Relaxed surfaces of BaSiAg2O4 (I222)

Miller indices refer to the conventional cell with roughly a = 5.7 Å, b = 6.0 Å, c = 7.0 Å. A slab's termination, or an adsorbate's site, needn't be the most stable one. Unless it was free, the lattice is the bulk crystal's, which may come from another functional.

A (010) slab with CO added as an adsorbate (Ag6Ba3CO13Si3), relaxed in r2SCAN with the first 14 atoms held:
26
Lattice="5.8061 0 0 0 6.9163 0 0 0 23.5874" pbc="T T F"
O 0.836 2.326 6.761
O 4.97 4.59 6.761
Ag 2.85 2.103 7.489
Ag 2.956 4.813 7.489
Si 0 3.458 7.594
Ba 0 0 7.68
O 4.743 2.574 8.54
O 1.063 4.343 8.54
O 1.942 0.943 9.591
O 3.864 5.973 9.591
Si 2.903 0 10.544
Ag 0 1.543 10.544
Ba 2.903 3.458 10.544
Ag 0 5.373 10.544
O 3.837 0.939 11.538
O 1.946 5.957 11.484
O 1.127 2.604 12.367
O 4.8 4.301 12.597
Si 0.109 3.365 13.429
Ba 0.132 6.774 13.389
Ag 3.051 1.707 13.593
Ag 2.961 4.535 13.662
O 5.151 2.199 14.261
O 0.967 4.448 14.318
C 2.243 1.387 15.489
O 2.244 1.74 16.564

A (010) slab with CO added as an adsorbate (Ag6Ba3CO13Si3), relaxed in r2SCAN with the first 14 atoms held:
26
Lattice="5.8061 0 0 0 6.9163 0 0 0 23.5874" pbc="T T F"
O 0.836 2.326 6.761
O 4.97 4.59 6.761
Ag 2.85 2.103 7.489
Ag 2.956 4.813 7.489
Si 0 3.458 7.594
Ba 0 0 7.68
O 4.743 2.574 8.54
O 1.063 4.343 8.54
O 1.942 0.943 9.591
O 3.864 5.973 9.591
Si 2.903 0 10.544
Ag 0 1.543 10.544
Ba 2.903 3.458 10.544
Ag 0 5.373 10.544
O 3.858 0.952 11.494
O 1.946 5.965 11.492
O 1.083 2.599 12.527
O 4.716 4.316 12.534
Ba 0 6.91 13.348
Si 5.802 3.453 13.475
Ag 2.93 2.011 13.669
Ag 2.869 4.893 13.678
O 4.99 2.315 14.313
O 0.811 4.585 14.32
C 2.889 0.013 14.873
O 2.899 0.016 16.014
